Relaxed point defects in Ba3Ge4S (I4/mcm)

Each is one defect in a periodic cell, named by the atoms that it adds and removes. Nearby atoms may have rearranged, and its site needn't be the most stable one. Unless it was free, the lattice is the bulk crystal's, which may come from another functional.

One interstitial Ge atom (Ba24Ge33S8, charge +3, atomic moments summing to 0.5 μB), loosely relaxed in r2SCAN:
65
Lattice="-8.7635 -8.7635 0 8.7635 -8.7635 0 0 0 12.6647" pbc="T T T"
Ge 0.894 -3.444 2.129
Ge -0.951 -14.06 2.294
Ge 0.893 -12.222 2.283
Ge 5.245 -9.659 2.255
Ge 3.398 -7.813 2.299
Ge -3.489 -9.753 2.424
Ge -1.15 -5.493 2.43
Ge -5.425 -7.808 2.465
Ge -5.999 -10.301 2.819
Ba 4.299 -12.983 3.136
Ba 0.108 -8.835 3.141
Ba 8.516 -8.66 3.123
Ba 4.476 -4.555 3.126
Ge -3.211 -7.575 3.729
Ge 0.944 -5.3 3.831
Ge -0.972 -3.416 3.831
Ge 0.942 -14.098 3.965
Ge -0.942 -12.224 4.009
Ge 3.43 -9.673 4
Ge 5.262 -7.843 3.995
Ge -4.89 -9.278 4.643
S 0.011 -17.509 6.282
Ba -1.608 -14.729 6.347
S -4.39 -13.099 6.286
S 4.379 -13.129 6.291
Ba 1.579 -11.535 6.32
Ba 5.962 -10.341 6.317
S -0.017 -8.739 6.291
Ba 2.766 -7.139 6.303
Ba -1.598 -5.951 6.319
Ba 1.59 -2.756 6.327
Ba -2.643 -10.44 6.568
Ba -6.077 -6.999 6.565
Ge 3.418 -9.676 8.602
Ge 5.276 -7.828 8.607
Ge 0.901 -5.328 8.585
Ge -0.998 -3.431 8.597
Ge 0.884 -14.035 8.69
Ge -0.956 -12.191 8.745
Ge -5.342 -9.693 8.679
Ge -3.43 -7.785 8.651
Ba 4.342 -13.073 9.487
Ba 0.051 -8.758 9.486
Ba 8.679 -8.739 9.458
Ba 4.366 -4.446 9.462
Ge -1.004 -5.342 10.219
Ge 0.883 -3.463 10.229
Ge -3.408 -9.67 10.288
Ge 5.295 -9.706 10.277
Ge -5.317 -7.771 10.295
Ge 3.437 -7.847 10.32
Ge -0.946 -14.07 10.391
Ge 0.921 -12.21 10.393
Ba -6.068 -10.425 12.255
Ba -2.771 -7.119 12.538
Ba 1.558 -14.746 12.634
Ba -1.62 -11.558 12.621
Ba 2.763 -10.349 12.623
S 8.737 -8.767 12.624
Ba 5.933 -7.173 12.586
Ba 1.567 -5.996 12.589
S 4.352 -4.375 12.626
Ba -1.652 -2.777 12.595
S 4.343 -13.161 12.658
S -0.045 -8.768 12.657

One interstitial Ge atom (Ba24Ge33S8, charge +1, atomic moments summing to 0.5 μB), loosely relaxed in r2SCAN:
65
Lattice="-8.7635 -8.7635 0 8.7635 -8.7635 0 0 0 12.6647" pbc="T T T"
Ge 0.825 -3.539 2.069
Ge -0.96 -14.066 2.324
Ge 0.89 -12.219 2.292
Ge 5.266 -9.674 2.271
Ge 3.409 -7.82 2.29
Ge -1.134 -5.485 2.377
Ge -3.466 -9.747 2.545
Ge -5.437 -7.768 2.606
Ge -6.081 -10.381 2.743
Ba 4.319 -13.019 3.143
Ba 0.076 -8.809 3.147
Ba 8.606 -8.69 3.117
Ba 4.42 -4.474 3.112
Ge -3.106 -7.465 3.671
Ge 0.919 -5.306 3.873
Ge -0.928 -3.438 3.885
Ge 0.933 -14.075 3.991
Ge -0.947 -12.202 4.011
Ge 3.441 -9.666 4.002
Ge 5.282 -7.819 3.972
Ge -4.947 -9.311 4.594
S 0.003 -17.496 6.285
Ba -1.606 -14.717 6.326
S -4.387 -13.108 6.281
S 4.377 -13.1 6.308
Ba 1.576 -11.535 6.327
Ba 5.974 -10.331 6.286
S 0.009 -8.741 6.308
Ba 2.776 -7.133 6.286
Ba -1.589 -5.938 6.264
Ba 1.59 -2.754 6.289
Ba -2.663 -10.407 6.509
Ba -6.047 -7.011 6.512
Ge 0.887 -5.304 8.547
Ge 3.424 -9.679 8.602
Ge -3.438 -7.791 8.636
Ge 5.278 -7.83 8.609
Ge -0.976 -3.447 8.571
Ge 0.891 -14.04 8.686
Ge -0.96 -12.193 8.729
Ge -5.335 -9.684 8.677
Ba 8.689 -8.756 9.448
Ba 4.352 -4.433 9.443
Ba 4.367 -13.086 9.492
Ba 0.032 -8.743 9.491
Ge -0.982 -5.335 10.238
Ge -3.411 -9.665 10.299
Ge 5.283 -9.696 10.295
Ge -5.299 -7.778 10.316
Ge 3.429 -7.844 10.317
Ge 0.871 -3.482 10.256
Ge -0.944 -14.067 10.391
Ge 0.916 -12.207 10.39
Ba -6.07 -10.428 12.271
Ba -1.634 -11.552 12.65
Ba 2.762 -10.354 12.64
S 8.72 -8.764 12.605
Ba 5.932 -7.181 12.603
Ba -2.793 -7.145 12.595
Ba 1.54 -6.004 12.606
S 4.353 -4.397 12.599
Ba -1.648 -2.807 12.616
Ba 1.565 -14.756 12.661
S 4.337 -13.165 12.66
S -0.049 -8.781 12.66

One interstitial Ge atom (Ba24Ge33S8, charge -1, atomic moments summing to 0.5 μB), loosely relaxed in r2SCAN:
65
Lattice="-8.7635 -8.7635 0 8.7635 -8.7635 0 0 0 12.6647" pbc="T T T"
Ba 1.586 -14.767 0.009
Ba -1.627 -11.561 0.014
Ba 2.792 -10.362 0.007
Ba -2.818 -7.197 0.023
Ba 1.547 -6.006 -0.001
Ba -1.588 -2.848 0.052
Ge 0.908 -3.593 2.17
Ge -0.947 -14.074 2.344
Ge 0.911 -12.226 2.297
Ge 5.311 -9.712 2.303
Ge 3.438 -7.834 2.304
Ge -3.491 -9.71 2.453
Ge -5.315 -7.798 2.492
Ge -1.202 -5.587 2.461
Ge -6.251 -10.548 2.764
Ba -0.035 -17.429 3.111
Ba -4.325 -13.17 3.106
Ba 4.304 -13.083 3.162
Ba 0.049 -8.837 3.17
Ge -2.987 -7.357 3.6
Ge 0.892 -5.424 3.888
Ge -0.942 -3.493 3.884
Ge 0.949 -14.07 4.005
Ge -0.912 -12.203 4.024
Ge 3.473 -9.678 4.011
Ge 5.331 -7.812 3.956
Ge -4.972 -9.348 4.448
Ba 1.619 -2.765 6.166
Ba -1.578 -14.723 6.305
S -4.358 -13.123 6.284
S 4.401 -13.087 6.332
Ba 1.599 -11.547 6.343
Ba 6.015 -10.343 6.254
S 0.063 -8.76 6.346
S -8.735 -8.733 6.295
Ba 2.802 -7.147 6.271
Ba -1.553 -5.948 6.267
Ba -2.662 -10.35 6.402
Ba -5.967 -7.044 6.427
Ge -5.301 -9.684 8.627
Ge 3.463 -9.697 8.615
Ge -3.425 -7.814 8.59
Ge 5.308 -7.845 8.624
Ge 0.934 -5.283 8.571
Ge -0.915 -3.438 8.584
Ge 0.918 -14.058 8.667
Ge -0.947 -12.207 8.698
Ba 4.355 -4.401 9.447
Ba 0.03 -8.738 9.497
Ba -4.353 -4.354 9.495
Ba -0.014 -0.024 9.454
Ge -3.399 -9.665 10.283
Ge 5.317 -9.711 10.32
Ge 3.455 -7.859 10.331
Ge -5.27 -7.792 10.293
Ge -0.951 -5.33 10.262
Ge 0.897 -3.484 10.314
Ge -0.917 -14.072 10.382
Ge 0.937 -12.209 10.365
Ba -6.009 -10.385 12.365
S 8.723 -8.757 12.59
Ba 5.958 -7.193 12.636
S 4.383 -4.425 12.582
S 4.356 -13.164 12.657
S -0.021 -8.799 12.663

One interstitial S atom (Ba24Ge32S9, charge +2), loosely relaxed in r2SCAN:
65
Lattice="-8.7635 -8.7635 0 8.7635 -8.7635 0 0 0 12.6647" pbc="T T T"
Ge 0.704 -3.687 2.169
Ge -0.957 -14.088 2.329
Ge 0.888 -12.245 2.27
Ge 5.307 -9.663 2.29
Ge 3.438 -7.798 2.312
Ge -3.257 -9.53 2.46
Ge -5.204 -7.61 2.475
Ge -1.381 -5.751 2.665
Ba -0.02 -17.476 3.137
Ba -4.359 -13.157 3.141
S -6.546 -10.91 3.073
Ba 4.222 -12.976 3.15
Ba 0.152 -8.901 3.155
Ge -3.004 -7.353 3.635
Ge 0.807 -5.511 3.854
Ge -1.133 -3.58 3.863
Ge 0.932 -14.074 3.995
Ge -0.934 -12.212 4.004
Ge 3.486 -9.637 4.026
Ge 5.336 -7.792 3.968
Ge -5.076 -9.418 4.179
Ba 1.608 -2.746 6.228
Ba -1.606 -14.727 6.325
S -4.399 -13.103 6.289
S 4.37 -13.111 6.332
Ba 5.985 -10.338 6.311
S -8.744 -8.752 6.292
S 0.007 -8.751 6.327
Ba 2.779 -7.144 6.315
Ba 1.584 -11.526 6.368
Ba -2.707 -10.372 6.387
Ba -6.009 -7.067 6.413
Ba -1.607 -5.972 6.422
Ge 0.893 -14.051 8.645
Ge -5.34 -9.713 8.648
Ge 3.449 -9.674 8.627
Ge 5.308 -7.814 8.612
Ge 0.953 -5.27 8.636
Ge -0.976 -12.188 8.684
Ge -3.436 -7.817 8.681
Ge -0.945 -3.383 8.654
Ba -0.017 -17.506 9.477
Ba 4.348 -13.097 9.497
Ba 0.039 -8.77 9.48
Ba 4.37 -4.39 9.474
Ge 0.923 -12.203 10.336
Ge -3.429 -9.739 10.276
Ge 5.344 -9.685 10.285
Ge -5.349 -7.835 10.296
Ge 3.476 -7.837 10.33
Ge -0.955 -5.3 10.268
Ge 0.929 -3.425 10.323
Ge -0.945 -14.06 10.352
Ba -2.789 -7.147 12.544
Ba 1.596 -14.742 12.64
S 4.365 -13.134 12.647
Ba -1.617 -11.537 12.649
Ba -6.005 -10.377 12.646
Ba 2.786 -10.352 12.609
S -0.004 -8.767 12.643
Ba 5.971 -7.156 12.634
Ba 1.603 -6.044 12.569
Ba -1.678 -2.757 12.597
S 4.349 -4.368 12.656
S 0.001 -0.014 12.657

One interstitial S atom (Ba24Ge32S9, charge +4), loosely relaxed in r2SCAN:
65
Lattice="-8.7635 -8.7635 0 8.7635 -8.7635 0 0 0 12.6647" pbc="T T T"
Ba -6.066 -10.322 0.045
Ba 5.898 -7.155 0.009
S -6.166 -7.972 2.212
Ge -1 -5.327 2.213
Ge 5.215 -9.664 2.259
Ge 3.372 -7.811 2.28
Ge 0.836 -3.461 2.251
Ge -3.807 -7.494 2.468
Ge -1.16 -14.121 2.582
Ge 0.936 -12.063 2.61
Ge -3.114 -10.006 2.785
Ba 4.405 -13.013 3.119
Ba 8.55 -8.897 3.128
Ba 4.164 -4.446 3.138
Ba 0.021 -8.625 3.165
Ge 0.97 -14.209 3.794
Ge -1.241 -11.964 3.833
Ge -5.377 -9.681 3.857
Ge 5.274 -7.779 3.929
Ge 0.846 -5.317 3.936
Ge -1.022 -3.499 3.945
Ge 3.381 -9.66 3.976
Ge -3.395 -8.268 4.684
Ba 1.506 -2.775 6.231
Ba -1.691 -14.777 6.341
S 4.327 -13.174 6.286
Ba 1.589 -11.515 6.348
Ba 5.914 -10.35 6.26
S 8.7 -8.738 6.271
Ba 2.737 -7.158 6.289
Ba -6.108 -7.133 6.299
S 4.314 -4.356 6.296
S 0.008 -8.783 6.362
Ba -1.592 -5.96 6.355
Ba -2.69 -10.567 6.607
Ge 3.398 -9.69 8.619
Ge 5.233 -7.856 8.587
Ge 0.957 -5.221 8.555
Ge -0.922 -3.377 8.559
Ge 0.971 -14.162 8.746
Ge -0.92 -12.247 8.729
Ge -3.389 -7.714 8.844
Ge -5.595 -9.909 8.868
Ba 4.379 -12.983 9.448
Ba 8.543 -8.758 9.453
Ba 0.122 -8.734 9.478
Ba 4.343 -4.529 9.492
Ge -5.567 -7.71 10.005
Ge -3.45 -9.823 10.105
Ge -0.877 -5.211 10.243
Ge 1.012 -3.291 10.181
Ge 5.258 -9.676 10.313
Ge 3.417 -7.843 10.326
Ge -0.941 -14.109 10.382
Ge 0.961 -12.234 10.361
Ba -2.652 -7.023 12.271
S 4.301 -13.176 12.616
Ba -1.629 -11.516 12.64
Ba 2.735 -10.35 12.65
S -0.042 -8.76 12.631
S 8.635 -8.764 12.589
Ba 1.564 -5.94 12.596
Ba -1.656 -2.767 12.594
Ba 1.53 -14.771 12.656
S -4.419 -13.064 12.652

One interstitial S atom (Ba24Ge32S9, charge -2), loosely relaxed in r2SCAN:
65
Lattice="-8.7635 -8.7635 0 8.7635 -8.7635 0 0 0 12.6647" pbc="T T T"
Ba 2.798 -10.34 0.046
S 0.035 -8.754 0.026
S 4.39 -4.421 0.012
S 4.386 -13.061 0.118
S 8.683 -8.768 0.101
Ba -1.588 -2.803 0.052
Ba 1.435 -14.561 0.189
Ge -3.48 -9.678 2.266
Ge 5.32 -9.678 2.347
Ge -1.018 -14.001 2.4
Ge 0.855 -12.131 2.419
Ge -5.34 -7.825 2.406
Ge 3.462 -7.817 2.392
Ge -0.925 -5.329 2.351
Ge 0.948 -3.48 2.352
Ba -4.37 -13.153 3.196
Ba -0.011 -8.763 3.193
Ba -4.352 -4.384 3.213
Ba -0.01 -0.011 3.217
Ge 0.908 -14.079 4.023
Ge -3.403 -7.883 4.029
Ge 0.943 -5.349 4.045
Ge -5.256 -9.737 4.052
Ge 3.48 -9.701 4.064
Ge 5.356 -7.833 4.062
Ge -0.905 -3.481 4.063
Ge -0.941 -12.229 4.155
Ba -5.954 -7.177 6.211
Ba -2.759 -10.428 6.345
S 0.062 -8.775 6.341
S 4.406 -4.486 6.323
Ba 1.594 -11.572 6.41
Ba 5.996 -10.373 6.378
S -8.737 -8.787 6.394
Ba 2.83 -7.21 6.372
Ba -1.582 -6.021 6.409
S -4.343 -4.399 6.381
Ba 1.635 -2.827 6.371
Ba -1.517 -14.705 6.552
Ge -5.158 -10.055 8.647
Ge -3.33 -8.035 8.574
Ge 1.146 -14.035 8.687
Ge 3.463 -9.764 8.708
Ge 5.336 -7.885 8.687
Ge 0.915 -5.292 8.693
Ge -0.948 -3.433 8.704
Ge -1.106 -11.933 8.869
Ge -5.725 -7.674 9.278
Ba 0.006 -8.716 9.51
Ba 4.365 -4.443 9.493
Ba -8.732 -8.783 9.586
Ba -4.403 -4.494 9.621
Ge -3.172 -10.091 10.115
Ge -0.847 -14.041 10.281
Ge 0.954 -12.117 10.3
Ge 5.344 -9.761 10.366
Ge 3.48 -7.89 10.384
Ge -0.986 -5.326 10.352
Ge 0.939 -3.4 10.356
S -5.527 -7.598 11.485
Ba -1.587 -11.541 12.605
Ba -5.963 -10.365 12.628
Ba -2.766 -7.212 12.618
Ba 5.975 -7.178 12.657
Ba 1.584 -5.964 12.657

One interstitial S atom (Ba24Ge32S9, charge +1, atomic moments summing to 0.4 μB), loosely relaxed in r2SCAN:
65
Lattice="-8.7635 -8.7635 0 8.7635 -8.7635 0 0 0 12.6647" pbc="T T T"
Ba -5.993 -10.364 0.033
S 4.351 -4.376 0.001
S -0.003 -0.013 0.003
Ge 0.668 -3.716 2.16
Ge -0.957 -14.086 2.325
Ge 0.889 -12.241 2.27
Ge 5.308 -9.667 2.292
Ge 3.446 -7.807 2.308
Ge -3.277 -9.519 2.395
Ge -5.178 -7.625 2.403
Ge -1.375 -5.744 2.626
Ba -0.002 -17.493 3.146
S -6.57 -10.936 3.132
Ba 0.136 -8.882 3.147
Ba 4.236 -13 3.157
Ba 4.381 -4.385 3.151
Ge -3.009 -7.371 3.666
Ge 0.787 -5.488 3.897
Ge -1.115 -3.596 3.903
Ge 0.925 -14.067 3.998
Ge -0.937 -12.21 4.001
Ge 3.486 -9.641 4.027
Ge 5.337 -7.797 3.971
Ge -5.054 -9.392 4.143
Ba 1.604 -2.753 6.242
Ba -1.598 -14.716 6.334
S -4.387 -13.103 6.296
S 4.368 -13.105 6.33
Ba 5.984 -10.34 6.316
S 0.016 -8.753 6.327
S -8.743 -8.742 6.298
Ba 2.785 -7.141 6.32
Ba 1.586 -11.535 6.364
Ba -2.726 -10.344 6.361
Ba -5.98 -7.077 6.384
Ba -1.606 -5.963 6.412
Ge 0.9 -14.055 8.642
Ge -5.333 -9.688 8.622
Ge 3.448 -9.674 8.631
Ge 5.307 -7.81 8.61
Ge 0.951 -5.265 8.632
Ge -0.929 -3.391 8.646
Ge -0.964 -12.194 8.669
Ge -3.452 -7.825 8.665
Ba -0.007 -17.507 9.485
Ba 4.349 -13.107 9.482
Ba 0.027 -8.768 9.485
Ba 4.371 -4.376 9.479
Ge -0.943 -14.059 10.347
Ge 0.925 -12.2 10.33
Ge -3.465 -9.728 10.3
Ge 5.341 -9.677 10.289
Ge -5.341 -7.848 10.322
Ge 3.472 -7.826 10.326
Ge -0.944 -5.293 10.284
Ge 0.93 -3.425 10.333
Ba -2.786 -7.155 12.547
Ba 1.587 -14.739 12.635
S 4.355 -13.128 12.641
Ba -1.613 -11.541 12.648
Ba 2.789 -10.342 12.603
S 0.002 -8.778 12.639
Ba 5.968 -7.165 12.629
Ba 1.584 -6.039 12.581
Ba -1.668 -2.775 12.604

One interstitial S atom (Ba24Ge32S9, charge -1, atomic moments summing to 0.5 μB), loosely relaxed in r2SCAN:
65
Lattice="-8.7635 -8.7635 0 8.7635 -8.7635 0 0 0 12.6647" pbc="T T T"
S 0.04 -8.771 0.021
Ba -2.742 -7.188 0.036
Ba 5.966 -7.18 0.025
Ba 1.598 -5.976 0.02
S 4.39 -4.413 0.016
S 4.394 -13.061 0.117
Ba 2.805 -10.346 0.053
S 8.694 -8.763 0.087
Ba -1.587 -2.788 0.068
Ba 1.449 -14.598 0.219
Ge -3.478 -9.686 2.283
Ge -1.017 -14.014 2.407
Ge 0.857 -12.142 2.399
Ge 5.319 -9.683 2.353
Ge -5.339 -7.827 2.414
Ge 3.455 -7.824 2.4
Ge -0.917 -5.326 2.362
Ge 0.948 -3.466 2.354
Ba -4.373 -13.149 3.193
Ba 0.004 -8.773 3.193
Ba -4.363 -4.377 3.223
Ba -0.008 -0.015 3.213
Ge 0.924 -14.076 4.013
Ge -3.402 -7.875 4.028
Ge 0.959 -5.338 4.038
Ge -0.927 -12.227 4.14
Ge -5.26 -9.731 4.057
Ge 3.481 -9.707 4.07
Ge 5.35 -7.837 4.061
Ge -0.905 -3.477 4.062
Ba -5.964 -7.178 6.211
Ba -2.731 -10.436 6.288
S 0.062 -8.779 6.334
S 4.401 -4.465 6.332
Ba 1.586 -11.571 6.413
Ba 5.985 -10.381 6.379
S -8.741 -8.779 6.389
Ba 2.82 -7.205 6.363
Ba -1.58 -6.017 6.362
S -4.366 -4.406 6.399
Ba 1.628 -2.823 6.354
Ba -1.56 -14.726 6.459
Ge -3.31 -8.067 8.517
Ge 0.975 -14.063 8.631
Ge -5.111 -9.953 8.576
Ge 3.452 -9.745 8.719
Ge 5.317 -7.882 8.684
Ge 0.914 -5.311 8.666
Ge -0.943 -3.453 8.675
Ge -1.1 -12.009 8.849
Ge -5.649 -7.626 9.307
Ba 0.023 -8.726 9.505
Ba 4.372 -4.438 9.503
Ba 8.759 -8.762 9.576
Ba -4.408 -4.483 9.618
Ge -3.164 -9.991 10.167
Ge -0.898 -14.067 10.318
Ge 0.947 -12.207 10.322
Ge 0.934 -3.444 10.349
Ge 5.334 -9.738 10.382
Ge 3.477 -7.872 10.396
Ge -0.935 -5.297 10.38
S -5.466 -7.601 11.514
Ba -1.597 -11.543 12.628
Ba -5.958 -10.36 12.652

Ba in place of one Ge atom (Ba25Ge31S8, charge +2), loosely relaxed in r2SCAN:
64
Lattice="-8.7635 -8.7635 0 8.7635 -8.7635 0 0 0 12.6647" pbc="T T T"
Ba 1.581 -6.02 0.003
S 4.311 -4.436 0.024
Ba -1.636 -2.796 0.014
S -0.053 -0.069 0.024
Ba -6.004 -10.383 0.057
Ba -2.821 -7.208 0.062
Ba 5.957 -7.191 0.065
S 4.129 -13.035 0.158
S 0.106 -9.013 0.157
Ba 1.733 -11.426 2.06
Ge 5.105 -9.847 2.261
Ge 3.271 -8.004 2.298
Ge -0.897 -5.277 2.302
Ge -0.913 -14.069 2.421
Ge -3.451 -9.756 2.386
Ge -5.384 -7.815 2.403
Ge 0.931 -3.443 2.352
Ba 8.713 -8.798 3.189
Ba 4.343 -4.416 3.185
Ba -0.199 -8.504 3.317
Ba -4.115 -4.579 3.319
Ge -1.012 -12.029 3.706
Ge 1.105 -14.127 3.758
Ge 5.266 -7.885 3.872
Ge -5.355 -9.735 4.03
Ge 0.925 -5.302 4.046
Ge -3.507 -7.901 4.079
Ge -0.911 -3.478 4.066
Ge 3.469 -9.677 4.2
Ba -1.517 -14.671 6.177
Ba -2.807 -10.403 6.325
Ba -6.019 -7.188 6.313
S 4.374 -4.395 6.342
S -0.017 -0.016 6.34
Ba 1.585 -11.563 6.445
Ba 6.008 -10.396 6.356
S -0.022 -8.775 6.425
Ba 2.762 -7.13 6.366
S -4.388 -4.406 6.427
Ba 1.584 -2.795 6.371
Ba -1.589 -5.976 6.48
Ge 5.391 -7.762 8.44
Ge 3.513 -9.629 8.589
Ge 0.897 -14.118 8.721
Ge -0.991 -12.242 8.734
Ge -5.332 -9.698 8.686
Ge -3.484 -7.854 8.661
Ge 0.919 -5.33 8.735
Ge -0.967 -3.44 8.755
Ba -4.402 -13.108 9.495
Ba -8.713 -8.776 9.491
Ba -0.08 -8.76 9.532
Ba -4.389 -4.471 9.54
Ge 5.515 -9.585 10.129
Ge 3.58 -7.641 10.142
Ge -0.986 -14.136 10.378
Ge 0.875 -12.27 10.427
Ge -3.464 -9.698 10.37
Ge -5.304 -7.857 10.394
Ge -0.962 -5.334 10.417
Ge 0.908 -3.477 10.425
Ba 2.976 -10.162 11.958
Ba 1.566 -14.924 12.617
Ba -1.781 -11.582 12.617

Ba in place of one Ge atom (Ba25Ge31S8, charge +4), relaxed in r2SCAN:
64
Lattice="-8.7635 -8.7635 0 8.7635 -8.7635 0 0 0 12.6647" pbc="T T T"
Ba -2.783 -7.158 0.032
Ba 5.946 -7.205 0.039
S 4.319 -4.428 0.021
Ba -1.638 -2.775 0.017
S -0.044 -0.056 0.026
Ba -6.025 -10.402 0.057
S 4.125 -13.033 0.181
S 0.131 -9.026 0.177
Ba 1.84 -11.336 2.068
Ge 5.108 -9.851 2.271
Ge 3.286 -8.001 2.304
Ge -0.886 -5.267 2.293
Ge -0.977 -14.122 2.427
Ge -3.435 -9.735 2.395
Ge -5.37 -7.794 2.376
Ge 0.953 -3.437 2.355
Ba 8.694 -8.818 3.193
Ba 4.302 -4.441 3.172
Ba -0.175 -8.465 3.32
Ba -4.06 -4.556 3.337
Ge -0.869 -12.048 3.683
Ge 0.954 -14.027 3.901
Ge 5.299 -7.868 3.859
Ge -5.397 -9.724 3.966
Ge -3.486 -7.871 4.044
Ge 0.941 -5.292 4.04
Ge -0.91 -3.471 4.048
Ge 3.507 -9.638 4.244
Ba -1.576 -14.729 6.317
S -4.357 -13.134 6.322
Ba -2.794 -10.385 6.336
Ba -6.022 -7.168 6.344
S 0.003 -0.002 6.339
Ba 6.026 -10.4 6.368
S -0.024 -8.771 6.424
Ba 2.764 -7.111 6.375
S -4.387 -4.412 6.43
Ba 1.594 -2.795 6.359
Ba 1.606 -11.534 6.492
Ba -1.573 -5.964 6.495
Ge 5.374 -7.779 8.455
Ge 3.516 -9.632 8.586
Ge 0.918 -14.124 8.745
Ge -5.347 -9.749 8.741
Ge -3.419 -7.84 8.721
Ge 0.943 -5.327 8.74
Ge -0.999 -12.212 8.763
Ge -0.959 -3.427 8.763
Ba -0.013 -8.758 9.535
Ba -4.379 -4.409 9.538
Ba 4.367 -4.374 9.498
Ba 0.006 -0.019 9.496
Ge 5.512 -9.602 10.132
Ge 3.564 -7.645 10.141
Ge -3.425 -9.73 10.34
Ge -5.355 -7.807 10.295
Ge -0.997 -14.143 10.364
Ge 0.872 -12.277 10.44
Ge -0.94 -5.339 10.405
Ge 0.926 -3.456 10.41
Ba 2.974 -10.172 11.926
Ba 1.578 -14.921 12.6
Ba -1.773 -11.577 12.617
Ba 1.605 -6.036 12.659

Ba in place of one Ge atom (Ba25Ge31S8, charge +3, atomic moments summing to 0.4 μB), relaxed in r2SCAN:
64
Lattice="-8.7635 -8.7635 0 8.7635 -8.7635 0 0 0 12.6647" pbc="T T T"
Ba -6.008 -10.385 0.037
Ba -2.818 -7.197 0.043
Ba 5.933 -7.214 0.033
S 4.312 -4.44 0.015
Ba -1.637 -2.794 0.011
S -0.059 -0.065 0.017
S 4.101 -13.023 0.19
S 0.13 -9.047 0.187
Ba 1.821 -11.341 2.066
Ge 5.105 -9.85 2.265
Ge -3.482 -9.714 2.337
Ge 3.272 -8.003 2.301
Ge -0.883 -5.266 2.285
Ge 0.939 -3.44 2.344
Ge -0.992 -14.139 2.414
Ge -5.354 -7.836 2.357
Ba 4.298 -4.396 3.168
Ba -0.032 -0.084 3.177
Ba -0.219 -8.457 3.323
Ba -4.056 -4.599 3.33
Ge 0.979 -14.022 3.842
Ge -0.906 -12.117 3.752
Ge 5.294 -7.862 3.844
Ge -5.359 -9.731 4.015
Ge 0.929 -5.295 4.044
Ge -3.508 -7.903 4.075
Ge -0.904 -3.478 4.06
Ge 3.502 -9.642 4.235
Ba -1.583 -14.734 6.312
S -4.366 -13.147 6.323
S 8.758 -8.762 6.326
Ba -5.994 -7.199 6.336
Ba -2.813 -10.375 6.352
Ba 6.021 -10.403 6.364
S -0.023 -8.779 6.422
Ba 2.757 -7.115 6.372
S -4.396 -4.407 6.422
Ba 1.589 -2.793 6.371
Ba 1.603 -11.539 6.497
Ba -1.586 -5.973 6.491
Ge 5.379 -7.774 8.46
Ge 3.512 -9.633 8.583
Ge 0.903 -14.13 8.723
Ge -1 -12.234 8.737
Ge -5.328 -9.704 8.682
Ge -3.475 -7.851 8.659
Ge 0.924 -5.327 8.735
Ge -0.965 -3.437 8.758
Ba -4.426 -13.098 9.495
Ba -8.703 -8.799 9.492
Ba -0.086 -8.75 9.533
Ba -4.378 -4.478 9.537
Ge 5.514 -9.607 10.124
Ge 3.557 -7.646 10.137
Ge -1.006 -14.154 10.351
Ge 0.867 -12.282 10.418
Ge -3.456 -9.695 10.36
Ge -5.312 -7.85 10.368
Ge -0.958 -5.338 10.413
Ge 0.905 -3.48 10.428
Ba 2.963 -10.181 11.911
Ba 1.574 -14.938 12.586
Ba -1.791 -11.575 12.592
Ba 1.585 -6.026 12.662

Ba in place of one Ge atom (Ba25Ge31S8, charge +1, atomic moments summing to 0.4 μB), loosely relaxed in r2SCAN:
64
Lattice="-8.7635 -8.7635 0 8.7635 -8.7635 0 0 0 12.6647" pbc="T T T"
Ba 1.581 -6.01 0.009
S 4.312 -4.427 0.025
Ba -1.627 -2.795 0.023
S -0.045 -0.068 0.026
S 4.159 -13.052 0.129
Ba -5.996 -10.377 0.066
S 0.092 -8.981 0.13
Ba -2.82 -7.205 0.062
Ba 5.981 -7.168 0.097
Ba 1.661 -11.492 2.012
Ge 5.104 -9.841 2.26
Ge 3.279 -7.996 2.299
Ge -0.897 -5.277 2.306
Ge -0.909 -14.058 2.375
Ge -3.443 -9.746 2.38
Ge -5.377 -7.814 2.395
Ge 0.941 -3.436 2.36
Ba 8.719 -8.726 3.2
Ba 4.414 -4.416 3.195
Ba -0.185 -8.539 3.308
Ba -4.152 -4.567 3.311
Ge 1.085 -14.066 3.838
Ge -0.929 -12.064 3.822
Ge 5.245 -7.908 3.903
Ge -5.348 -9.732 4.024
Ge 0.926 -5.304 4.045
Ge -3.501 -7.89 4.07
Ge -0.913 -3.472 4.061
Ge 3.413 -9.726 4.158
Ba -1.536 -14.688 6.133
Ba -2.8 -10.42 6.302
Ba 5.989 -10.391 6.345
Ba -6.037 -7.179 6.294
S 4.349 -4.397 6.349
S -0.019 -0.04 6.348
Ba 1.55 -11.592 6.382
S -0.024 -8.764 6.423
Ba 2.766 -7.147 6.356
S -4.382 -4.406 6.424
Ba 1.583 -2.796 6.363
Ba -1.591 -5.975 6.473
Ge 5.387 -7.764 8.443
Ge 3.505 -9.638 8.605
Ge 0.885 -14.11 8.69
Ge -0.983 -12.253 8.707
Ge -5.332 -9.697 8.691
Ge -3.487 -7.86 8.661
Ge 0.919 -5.329 8.734
Ge -0.966 -3.439 8.753
Ba -4.386 -13.105 9.494
Ba -8.712 -8.759 9.49
Ba -0.085 -8.778 9.528
Ba -4.401 -4.473 9.535
Ge 5.511 -9.576 10.147
Ge 3.586 -7.646 10.158
Ge -0.973 -14.124 10.381
Ge 0.882 -12.266 10.413
Ge -3.464 -9.701 10.381
Ge -5.301 -7.857 10.406
Ge -0.961 -5.331 10.418
Ge 0.91 -3.473 10.422
Ba 2.983 -10.158 11.993
Ba 1.546 -14.895 12.648
Ba -1.751 -11.602 12.654
